Relaxed point defects in Cd4SeS3 (Pmn21)

Each is one defect in a periodic cell, named by the atoms that it adds and removes. Nearby atoms may have rearranged, and its site needn't be the most stable one. Unless it was free, the lattice is the bulk crystal's, which may come from another functional.

One interstitial Cu atom (Cd24CuS18Se6, charge +3, atomic moments summing to 1.5 μB), loosely relaxed in r2SCAN:
49
Lattice="0 7.2862 -6.8428 8.4139 0 -6.8428 -8.4139 -7.2862 -6.8428" pbc="T T T"
Cd -0.006 -1.282 -17.239
Cd 2.154 2.476 -17.163
S -2.101 -2.421 -16.374
Se -0.014 1.221 -16.358
Cd 1.871 -2.368 -13.907
Cd -4.226 1.013 -13.947
Cd -2.07 -2.517 -13.849
Cd 4.183 1.368 -13.806
Cd 6.385 4.78 -13.783
Cd -0.022 -6.147 -13.73
Cd -0.007 1.188 -13.736
S -2.057 -4.874 -12.939
Se -4.223 -1.326 -12.882
S -0.088 -1.205 -12.908
S 2.059 2.4 -12.908
S -2.254 2.474 -12.903
Cd -6.238 -4.813 -10.415
Cd -2.148 -4.804 -10.406
Cd 0.024 -1.268 -10.359
Cd 2.17 2.481 -10.357
Cd 6.275 2.476 -10.373
Cd -2.144 2.475 -10.304
Cd 4.221 6.078 -10.325
Cd -4.199 -1.171 -10.237
Cd 4.226 -1.165 -10.155
S -4.194 -6.057 -9.582
S -6.31 -2.422 -9.546
S -2.098 -2.419 -9.541
S 2.109 -2.419 -9.499
S -4.212 1.242 -9.481
Se 0.01 1.221 -9.502
S 4.22 1.267 -9.502
S -2.089 4.864 -9.49
S 2.128 4.867 -9.517
Cd -1.908 -2.374 -7.054
Cd 2.07 -2.492 -6.955
Cd 4.232 1.279 -6.954
Cd 2.022 4.762 -6.991
Cd 0.013 1.175 -6.85
S -6.195 -4.809 -6.073
Cu -4.218 -3.663 -6.058
Se 4.227 -1.235 -6.12
S -2.1 2.381 -6.077
S 2.116 2.395 -6.103
S 0.025 6.033 -6.091
Se -4.223 -1.281 -6.029
S 0.049 -1.246 -6.044
Cd 0.022 -1.279 -3.487
Se 0.032 1.234 -2.662

One interstitial Cu atom (Cd24CuS18Se6, charge -1), loosely relaxed in r2SCAN:
49
Lattice="0 7.2862 -6.8428 8.4139 0 -6.8428 -8.4139 -7.2862 -6.8428" pbc="T T T"
Cd 2.525 2.652 -17.344
Cd 0.032 -1.242 -17.177
Se 0.239 1.29 -16.502
S -2.08 -2.415 -16.306
Cd 0.136 1.123 -13.873
Cd -0.126 -6.186 -13.759
Cd -2.038 -2.475 -13.75
Cd 2.031 -2.529 -13.819
Cd -4.196 1.326 -13.765
Cd 4.201 1.37 -13.692
Cd 6.362 4.82 -13.679
S -1.943 2.336 -13.072
S -2.159 -4.886 -12.932
S 0.033 -1.255 -12.919
Se -4.199 -1.204 -12.903
S 2.081 2.44 -12.842
Cd -2.484 2.614 -10.455
Cd -6.235 -4.866 -10.394
Cd -2.038 -4.888 -10.362
Cd -0.035 -1.161 -10.355
Cd 2.085 2.412 -10.294
Cd 6.203 2.463 -10.311
Cd 4.2 -1.366 -10.248
Cd -4.209 -1.252 -10.235
Cd 4.234 6.111 -10.204
S -2.085 -2.471 -9.555
S -4.16 -6.025 -9.495
S -6.321 -2.487 -9.519
S 4.164 1.163 -9.524
Se -0.206 1.342 -9.54
S 2.14 4.845 -9.48
S 1.988 -2.33 -9.382
S -4.222 1.07 -9.315
S -2.035 4.941 -9.342
Cd -2.005 -2.521 -7.017
Cd 4.167 1.25 -6.982
Cd 2.01 -2.462 -6.867
Cd -0.046 1.176 -6.903
Cd 2.071 4.807 -6.935
S -6.446 -4.955 -6.221
Se -4.195 -1.198 -6.119
S 2.068 2.395 -6.105
S -0.049 -1.226 -6.041
Se 4.187 -1.215 -6.009
S -2.08 2.436 -6.002
S 0.026 6.006 -6.032
Cu -4.144 -3.53 -5.292
Cd 0.026 -1.303 -3.496
Se -0.016 1.212 -2.715

One interstitial Cu atom (Cd24CuS18Se6, charge +2, atomic moments summing to 0.8 μB), relaxed in r2SCAN:
49
Lattice="0 7.2862 -6.8428 8.4139 0 -6.8428 -8.4139 -7.2862 -6.8428" pbc="T T T"
Cd 0.018 -1.298 -17.219
Cd 2.166 2.483 -17.178
Se -0.014 1.217 -16.376
S -2.082 -2.408 -16.328
Cd 2.025 -2.679 -13.904
Cd -2.055 -2.511 -13.818
Cd -4.254 1.251 -13.804
Cd -0.256 1.292 -13.796
Cd 4.358 1.346 -13.841
Cd 6.381 4.801 -13.766
Cd -0.023 -6.161 -13.678
S -2.075 -4.861 -12.913
Se -4.154 -1.225 -12.911
S 0.123 -1.189 -12.871
Cu 2.028 0.085 -12.866
S 2.072 2.332 -12.86
S -2.217 2.492 -12.867
Cd -6.244 -4.838 -10.393
Cd -2.174 -4.798 -10.381
Cd 0.008 -1.276 -10.279
Cd -4.199 -1.165 -10.27
Cd -2.137 2.493 -10.312
Cd 2.174 2.486 -10.259
Cd 6.282 2.477 -10.312
Cd 4.23 6.117 -10.23
Cd 4.216 -1.172 -10.133
S -4.199 -6.029 -9.489
S -6.285 -2.435 -9.539
S -2.122 -2.412 -9.494
Se 0.001 1.221 -9.455
S -4.202 1.252 -9.494
S 4.225 1.258 -9.452
S -2.106 4.87 -9.465
S 2.128 4.879 -9.483
S 2.106 -2.437 -9.445
Cd -2.054 -2.462 -6.984
Cd 2.023 -2.432 -6.919
Cd 4.223 1.254 -6.9
Cd 2.083 4.799 -6.94
Cd 0.036 1.152 -6.8
S 2.119 2.411 -6.081
S 0.027 6.003 -6.067
S -6.341 -4.933 -6.029
S -0.043 -1.28 -6.021
Se 4.206 -1.261 -6.042
Se -4.327 -1.201 -6
S -2.045 2.421 -6.02
Cd 0.012 -1.275 -3.459
Se 0.02 1.223 -2.63

One interstitial Cu atom (Cd48CuS36Se12, charge +1), relaxed in r2SCAN:
97
Lattice="8.4139 7.2862 -6.8428 -8.4139 7.2862 -6.8428 0 14.5725 6.8428" pbc="T T T"
Cd -0.012 13.283 -10.357
Cd -0.015 20.559 -10.405
Se -0.023 23.079 -9.571
S -2.125 12.159 -9.493
S 2.105 12.16 -9.495
Se -0.004 15.782 -9.496
Cd -6.375 12.109 -6.961
Cd 6.361 12.096 -6.955
Cd 4.201 15.825 -6.961
Cd -4.212 15.885 -6.952
Cd 2.041 19.225 -7.049
Cd -2.078 19.399 -6.975
Cd -0.241 23.158 -6.97
Cd -4.226 8.558 -6.935
Cd 4.199 8.603 -6.916
Cd -2.074 12.095 -6.948
Cd 2.039 12.111 -6.944
Cd -0.016 8.484 -6.812
Cd -0.029 15.718 -6.849
S -6.331 9.716 -6.096
S -2.125 9.71 -6.073
S 2.081 9.727 -6.073
S 6.326 9.713 -6.071
S -0.022 13.31 -6.066
Se 4.205 13.348 -6.068
Se -4.222 13.384 -6.094
S 2.082 16.939 -6.059
S -2.088 17.028 -6.091
S 0.059 20.649 -6.052
Cu 1.959 21.926 -6.059
S -0.004 27.868 -6.068
S 2.088 24.198 -6.05
S -2.205 24.346 -6.043
Cd -6.265 9.73 -3.56
Cd -6.257 17.057 -3.56
Cd 6.21 17.059 -3.559
Cd -0.002 6.012 -3.516
Cd -2.167 9.759 -3.527
Cd 2.148 9.766 -3.526
Cd 6.258 9.758 -3.527
Cd -0.007 13.28 -3.52
Cd -4.209 13.396 -3.455
Cd 2.14 17.035 -3.51
Cd -2.138 17.053 -3.549
Cd -0.004 20.581 -3.456
Cd -2.178 24.34 -3.484
Cd 2.154 24.339 -3.456
Cd -4.204 6.105 -3.41
Cd 4.197 6.125 -3.403
Cd 4.195 13.392 -3.417
Cd -4.213 20.687 -3.408
Cd 4.201 20.688 -3.338
S -2.11 4.866 -2.656
S 2.105 4.868 -2.662
S -4.217 8.533 -2.659
Se -0.01 8.512 -2.653
S 4.203 8.554 -2.652
S -6.31 12.139 -2.706
S -2.134 12.157 -2.657
S 6.304 12.157 -2.659
S -4.206 15.828 -2.692
S -6.308 19.424 -2.657
S -2.119 19.433 -2.659
S 6.298 19.432 -2.658
S 2.102 12.155 -2.649
Se -0.014 15.776 -2.645
S 4.196 15.818 -2.649
S 2.105 19.424 -2.641
S -4.223 23.102 -2.639
Se -0.015 23.083 -2.632
S 4.211 23.118 -2.63
Cd -4.081 15.925 -0.183
Cd -2.055 12.106 -0.133
Cd 2.035 12.112 -0.109
Cd 4.138 15.858 -0.108
Cd -6.376 19.391 -0.126
Cd -2.05 19.418 -0.11
Cd 2.033 19.398 -0.088
Cd 6.321 19.446 -0.109
Cd -0.005 1.162 0.014
Cd -0.024 8.487 -0.006
Cd 0.003 15.748 0.004
S -0.011 6.057 0.75
S -2.134 9.737 0.747
S 2.08 9.724 0.752
S -0.031 13.325 0.775
Se -4.289 13.394 0.806
Se 4.206 13.369 0.778
S -2.065 17.03 0.788
S 2.067 17.013 0.782
Se -4.232 20.62 0.775
S -0.011 20.628 0.776
Se 4.177 20.675 0.782
Cd -0.003 13.29 3.325
Cd -2.146 17.048 3.343
Cd 2.146 17.049 3.33
Se -0.001 15.774 4.205
